Relaxed structures from a DFT study of these cases:
- dichlorobis(cyclopentadienyl)hafnium adsorbed on a full inhibitor layer of butanethiol (bound by BuSH + OH* → C4H9S* + H2O; 3.3 per nm²) on amorphous HfO2 with 6.7 OH per nm²
- the reaction [C4H9S]* + HfCp2Cl2 → Cl* + [C4H9S]Hf(C5H5)2Cl (HfCp2Cl2 = dichlorobis(cyclopentadienyl)hafnium) at a full inhibitor layer of butanethiol (bound by BuSH + OH* → C4H9S* + H2O; 3.3 per nm²) on amorphous HfO2 with 6.7 OH per nm²
- the reaction O-H* + HfCp2Cl2 → O-Hf(C5H5)2Cl* + HCl (HfCp2Cl2 = dichlorobis(cyclopentadienyl)hafnium) at a full inhibitor layer of butanethiol (bound by BuSH + OH* → C4H9S* + H2O; 3.3 per nm²) on amorphous HfO2 with 6.7 OH per nm²
- the reaction O-H* + HfCp2Cl2 → O-Hf(C5H5)Cl2* + CpH (HfCp2Cl2 = dichlorobis(cyclopentadienyl)hafnium) at a full inhibitor layer of butanethiol (bound by BuSH + OH* → C4H9S* + H2O; 3.3 per nm²) on amorphous HfO2 with 6.7 OH per nm²
- dichlorobis(cyclopentadienyl)hafnium adsorbed on a full inhibitor layer of butanethiol (bound by BuSH + OH* → C4H9S* + H2O; 3.3 per nm²), less one molecule per cell, on amorphous HfO2 with 6.7 OH per nm²
- the reaction O-H* + HfCp2Cl2 → O-Hf(C5H5)2Cl* + HCl (HfCp2Cl2 = dichlorobis(cyclopentadienyl)hafnium) at a full inhibitor layer of butanethiol (bound by BuSH + OH* → C4H9S* + H2O; 3.3 per nm²), less one molecule per cell, on amorphous HfO2 with 6.7 OH per nm²
- the reaction [C4H9S]* + HfCp2Cl2 → Cl* + [C4H9S]Hf(C5H5)2Cl (HfCp2Cl2 = dichlorobis(cyclopentadienyl)hafnium) at a full inhibitor layer of butanethiol (bound by BuSH + OH* → C4H9S* + H2O; 3.3 per nm²), less one molecule per cell, on amorphous HfO2 with 6.7 OH per nm²
- the reaction O-H* + HfCp2Cl2 → O-Hf(C5H5)Cl2* + CpH (HfCp2Cl2 = dichlorobis(cyclopentadienyl)hafnium) at a full inhibitor layer of butanethiol (bound by BuSH + OH* → C4H9S* + H2O; 3.3 per nm²), less one molecule per cell, on amorphous HfO2 with 6.7 OH per nm²

They can include metastable forms and reference structures, such as a clean host or a free molecule. Learned potentials proposed many of the starting structures, and made any amorphous part.

A slab (C22Cl2H48Hf29O60S3), relaxed in r2SCAN+rVV10 with the first 49 atoms held:
164
Lattice="11.0452 0 0 -0.3012 10.8186 0 0 0 32.5" pbc="T T F"
H 3.936 6.808 6
O 4.147 7.473 6.655
H 0.503 1.544 7.021
H 2.618 3.776 7.005
O 1.034 0.885 7.479
O 1.971 3.436 7.627
H 6.892 8.544 7.691
O 1.544 9.102 7.869
O 9.528 8.735 8.066
Hf 3.057 7.979 8.209
H 4.377 10.627 8.22
O 2.018 6.307 8.3
O 4.565 9.685 8.312
O 6.901 8.257 8.61
Hf -0.088 9.996 8.559
O 10.165 4.413 8.75
Hf 2.333 1.742 8.914
O 4.261 1.958 8.916
Hf 1.026 4.792 8.981
H 6.879 6.044 8.958
O 9.872 0.572 9.287
O 6.962 5.309 9.578
O 7.571 2.533 9.751
Hf 8.725 8.243 9.782
O 1.72 0.124 9.932
Hf 5.617 9.168 10.042
O 1.548 3.061 10.13
Hf 8.717 4.309 10.109
O 3.958 7.954 10.117
Hf 5.618 2.347 10.356
O 9.403 6.454 10.389
O 10.53 9.066 10.431
O 5.564 0.263 10.567
Hf 8.797 1.012 10.78
O 7.66 9.826 10.836
O 0.983 5.385 10.872
O 5.046 4.194 10.951
O 6.887 7.56 10.973
O 9.74 2.813 11.216
Hf 6.206 5.764 11.69
O 1.466 8.172 11.661
Hf 0.733 10.249 11.7
Hf -0.152 6.857 11.828
Hf 0.517 3.438 11.92
O 7.726 4.499 11.956
O 4.279 2.079 12.061
O 6.846 1.814 12.203
Hf 3.387 7.977 12.179
O 5.192 9.052 12.168
O 9.954 0.195 12.268
O 0.999 1.498 12.361
O 4.18 6.152 12.359
O 10.276 5.031 12.594
O 2.793 10.181 12.584
Hf 5.139 0.324 12.688
Hf 7.382 8.715 12.738
Hf 4.014 3.966 12.795
O 9.389 8.115 12.803
O 2.031 4.158 13.196
O 6.831 6.865 13.406
Hf 7.362 3.182 13.598
O 5.768 4.394 13.596
O 6.671 10.445 13.553
O 0.404 9.893 13.708
O 0.385 6.848 13.908
Hf 10.763 1.067 13.997
O -0.041 3.139 14.247
O 8.819 1.786 14.318
O 3.034 8.058 14.262
O 3.771 2.799 14.527
O 4.4 0.164 14.63
Hf 10.282 5.128 14.571
Hf 2.212 10.076 14.728
O 8.279 4.745 14.789
Hf 10.134 8.602 14.754
O 7.885 8.683 14.937
O 6.415 1.905 14.99
O 1.559 1.157 15.053
Hf 7.856 0.256 15.182
Hf 1.92 3.31 15.153
H 4.955 7.402 15.221
Hf 7.499 6.642 15.266
Hf 1.905 6.811 15.418
O 9.55 10.528 15.365
O 3.311 5.236 15.54
O 9.518 6.821 15.621
O 0.82 5.021 15.832
O 0.9 8.596 15.826
O 5.53 6.993 15.89
Hf 4.589 1.718 15.992
O 5.255 3.625 16.819
H 7.995 3.589 16.792
H 9.984 2.25 16.894
O 2.812 2.627 16.949
H 6.192 3.513 17
Hf 4.479 5.567 17.108
S 3.174 10.331 17.14
O 2.908 7.086 17.218
H 10.126 4.763 17.31
S 6.706 0.822 17.426
H 3.07 7.994 17.527
H 2.989 3.269 17.674
C 10.308 2.684 17.85
H 0.349 2.808 17.783
C 8.164 4.017 17.784
S 7.283 5.626 17.819
H 0.875 10.262 17.809
C 9.665 4.063 18.012
H 9.806 6.699 18.248
H 8.506 9.016 18.292
C 1.797 10.545 18.323
H 7.671 3.369 18.512
H 2.046 0.791 18.558
O 3.49 4.675 18.622
H 10.445 0.739 18.796
H 5.389 10.018 18.846
C 9.991 1.714 18.981
H 9.897 4.458 19.006
Cl 5.233 7.417 19.002
C 6.16 10.769 19.007
H 8.915 1.557 19.086
H 2.852 5.178 19.134
C 9.56 7.248 19.14
H 4.837 2.443 19.225
C 8.87 8.487 19.162
H 7.086 10.259 19.248
H 1.839 8.641 19.327
H 4.042 0.91 19.427
C 2.023 9.695 19.568
H 5.892 4.119 19.823
C 4.727 1.602 19.917
H 10.38 2.084 19.935
H 3.074 9.753 19.874
C 6.062 0.897 20.131
H 6.853 1.633 20.32
Hf 7.331 6.847 20.4
H 8.52 3.926 20.452
C 9.862 6.891 20.464
C 8.791 8.911 20.504
H 0.09 9.991 20.472
C 6.389 4.554 20.676
C 1.144 10.11 20.741
H 10.384 5.999 20.776
H 1.598 0.359 20.939
H 8.327 9.812 20.868
H 5.997 0.275 21.031
H 3.203 2.669 21.037
C 7.769 4.478 20.991
C 4.104 2.08 21.222
C 9.364 7.911 21.32
C 5.761 5.343 21.656
H 4.724 5.641 21.659
H 4.798 2.701 21.791
H 1.302 8.237 21.815
Cl 6.127 8.535 21.788
H 3.834 1.228 21.851
C 1.458 9.304 21.993
C 7.977 5.2 22.192
H 2.502 9.437 22.288
H 9.441 7.945 22.395
C 6.743 5.736 22.598
H 8.918 5.32 22.705
H 0.827 9.599 22.834
H 6.579 6.372 23.45

A slab (C8ClH29Hf28O60S2), relaxed in r2SCAN+rVV10 with the first 49 atoms held:
128
Lattice="11.0452 0 0 -0.3012 10.8186 0 0 0 32.5" pbc="T T F"
H 3.936 6.808 6
O 4.147 7.473 6.655
H 0.503 1.544 7.021
H 2.618 3.776 7.005
O 1.034 0.885 7.479
O 1.971 3.436 7.627
H 6.892 8.544 7.691
O 1.544 9.102 7.869
O 9.528 8.735 8.066
Hf 3.057 7.979 8.209
H 4.377 10.627 8.22
O 2.018 6.307 8.3
O 4.565 9.685 8.312
O 6.901 8.257 8.61
Hf -0.088 9.996 8.559
O 10.165 4.413 8.75
Hf 2.333 1.742 8.914
O 4.261 1.958 8.916
Hf 1.026 4.792 8.981
H 6.879 6.044 8.958
O 9.872 0.572 9.287
O 6.962 5.309 9.578
O 7.571 2.533 9.751
Hf 8.725 8.243 9.782
O 1.72 0.124 9.932
Hf 5.617 9.168 10.042
O 1.548 3.061 10.13
Hf 8.717 4.309 10.109
O 3.958 7.954 10.117
Hf 5.618 2.347 10.356
O 9.403 6.454 10.389
O 10.53 9.066 10.431
O 5.564 0.263 10.567
Hf 8.797 1.012 10.78
O 7.66 9.826 10.836
O 0.983 5.385 10.872
O 5.046 4.194 10.951
O 6.887 7.56 10.973
O 9.74 2.813 11.216
Hf 6.206 5.764 11.69
O 1.466 8.172 11.661
Hf 0.733 10.249 11.7
Hf -0.152 6.857 11.828
Hf 0.517 3.438 11.92
O 7.726 4.499 11.956
O 4.279 2.079 12.061
O 6.846 1.814 12.203
Hf 3.387 7.977 12.179
O 5.192 9.052 12.168
O 9.969 0.19 12.259
O 1.006 1.501 12.359
O 4.186 6.155 12.366
O 10.282 5.033 12.614
O 2.803 10.185 12.589
Hf 5.137 0.318 12.683
Hf 7.383 8.717 12.733
Hf 4.023 3.959 12.799
O 9.398 8.125 12.795
O 2.041 4.132 13.186
O 6.853 6.86 13.397
O 6.667 10.446 13.535
Hf 7.38 3.186 13.6
O 5.773 4.394 13.608
O 0.425 9.899 13.711
O 0.386 6.852 13.913
Hf 10.777 1.074 13.992
O 8.841 1.797 14.279
O -0.027 3.144 14.264
O 3.029 8.06 14.26
O 3.795 2.778 14.535
O 4.42 0.162 14.64
Hf 10.272 5.127 14.599
Hf 10.128 8.607 14.741
Hf 2.227 10.093 14.737
O 8.269 4.747 14.817
O 7.888 8.695 14.918
O 6.458 1.91 15.019
O 1.575 1.167 15.058
Hf 1.931 3.319 15.145
H 4.87 7.383 15.05
Hf 7.88 0.259 15.152
Hf 7.486 6.656 15.269
O 9.572 10.532 15.346
O 3.284 5.209 15.422
Hf 1.876 6.836 15.419
O 9.505 6.834 15.612
O 5.448 7.022 15.747
O 0.907 8.603 15.824
O 0.819 5.031 15.853
Hf 4.645 1.72 15.992
O 5.395 3.609 16.818
O 2.888 2.704 16.941
H 6.353 3.598 16.923
Hf 4.497 5.512 16.907
O 3.037 7.132 17.155
S 3.108 10.433 17.207
S 6.78 0.511 17.418
H 3.18 8.064 17.404
H 1.191 0.465 17.464
H 3.025 3.3 17.704
Cl 7.034 5.969 17.739
H 5.59 9.166 17.969
H 7.356 9.211 18.101
C 1.901 0.027 18.167
H 0.988 8.795 18.151
C 6.435 9.745 18.347
H 10.025 10.225 18.479
O 3.602 4.861 18.56
H 2.181 0.803 18.883
C 1.004 9.628 18.856
H 2.939 5.375 19.025
H 9.949 7.824 19.176
C 10.62 9.879 19.332
H 1.635 9.328 19.701
H 5.199 0.743 19.827
C 6.33 9.957 19.849
C 9.992 8.623 19.922
H 4.188 9.969 19.966
H 10.604 10.691 20.068
H 7.175 10.566 20.189
H 8.975 8.805 20.273
H 6.442 8.973 20.323
C 5.023 10.587 20.311
H 10.573 8.252 20.77
C 4.967 10.749 21.823
H 4.325 0.377 22.142
H 6.078 0.571 22.18
H 5.065 9.783 22.325

A molecule (C14ClH19HfS), relaxed in r2SCAN+rVV10:
36
C14ClH19HfS
C -1.224 -1.11 -3.666
C -0.009 -1.997 -3.426
C -0.1 -2.826 -2.147
C -0.358 -2.02 -0.878
S 0.984 -0.807 -0.583
H -2.15 -1.691 -3.646
H -1.303 -0.326 -2.91
H -1.163 -0.618 -4.639
H 0.89 -1.377 -3.386
H 0.122 -2.682 -4.268
H -0.921 -3.547 -2.243
H 0.818 -3.407 -2.021
H -0.427 -2.693 -0.022
H -1.302 -1.477 -0.959
Hf 0.069 0.923 0.899
C 0.21 -0.12 3.154
C -0.68 0.979 3.289
C -1.834 0.696 2.535
C -1.669 -0.578 1.938
C -0.416 -1.087 2.336
H 1.18 -0.219 3.616
H -0.498 1.876 3.861
H -2.68 1.35 2.396
H -2.373 -1.058 1.276
H 0.012 -2.034 2.051
C 0.995 3.13 1.51
C 1.953 2.175 1.938
C 2.493 1.555 0.792
C 1.889 2.147 -0.35
C 0.979 3.124 0.094
H 0.404 3.77 2.147
H 2.214 1.956 2.961
H 3.23 0.768 0.779
H 2.075 1.871 -1.375
H 0.336 3.72 -0.532
Cl -1.747 1.633 -0.518
